Relaxed crystal structures

Pt3AuBi8 (R-3), relaxed in r2SCAN+rVV10:
{"group": "R-3", "cell": {"a": 9.606, "c": 11.74}, "sites": [["Pt", "9d", 0.5, 0, 0.5], ["Au", "3b", 0, 0, 0.5], ["Bi", "6c", 0, 0, 0.1292], ["Bi", "18f", 0.0058, 0.259, 0.6258]]}

Pt5Au (P4/mmm), relaxed in r2SCAN+rVV10:
{"group": "P4/mmm", "cell": {"a": 2.787, "c": 11.934}, "sites": [["Au", "1a", 0, 0, 0], ["Pt", "2h", 0.5, 0.5, 0.1742], ["Pt", "2g", 0, 0, 0.3375], ["Pt", "1d", 0.5, 0.5, 0.5]]}

Pt9Au (C2/m), relaxed in r2SCAN+rVV10:
{"group": "C2/m", "cell": {"a": 12.146, "b": 2.778, "c": 9.276, "beta": 101.93}, "sites": [["Au", "2a", 0, 0, 0], ["Pt", "4i", 0.7035, 0, 0.1006], ["Pt", "4i", 0.4013, 0, 0.2046], ["Pt", "4i", 0.1013, 0, 0.3006], ["Pt", "4i", 0.7992, 0, 0.4004], ["Pt", "2d", 0.5, 0, 0.5]]}

Pt11Bi (C2/m), relaxed in r2SCAN+rVV10:
{"group": "C2/m", "cell": {"a": 8.78, "b": 3.537, "c": 13.364, "beta": 111.21}, "sites": [["Bi", "2a", 0, 0, 0], ["Pt", "4i", 0.3348, 0, 0.0981], ["Pt", "4i", 0.6705, 0, 0.1855], ["Pt", "4i", 0.0023, 0, 0.2618], ["Pt", "4i", 0.3388, 0, 0.3433], ["Pt", "4i", 0.6691, 0, 0.4199], ["Pt", "2c", 0, 0, 0.5]]}

Pt5Bi (C2/m), relaxed in r2SCAN+rVV10:
{"group": "C2/m", "cell": {"a": 8.752, "b": 3.636, "c": 6.825, "beta": 110.39}, "sites": [["Bi", "2a", 0, 0, 0], ["Pt", "4i", 0.3321, 0, 0.1895], ["Pt", "4i", 0.6653, 0, 0.3515], ["Pt", "2c", 0, 0, 0.5]]}

Pt5Au (C2/m), relaxed in r2SCAN+rVV10:
{"group": "C2/m", "cell": {"a": 12.185, "b": 2.778, "c": 11.256, "beta": 103.48}, "sites": [["Pt", "2a", 0, 0, 0], ["Au", "4i", 0.3324, 0, 0.0858], ["Pt", "4i", 0.6607, 0, 0.169], ["Pt", "4i", -0.0006, 0, 0.2558], ["Pt", "4i", 0.3307, 0, 0.3339], ["Pt", "4i", 0.6671, 0, 0.4186], ["Pt", "2c", 0, 0, 0.5]]}
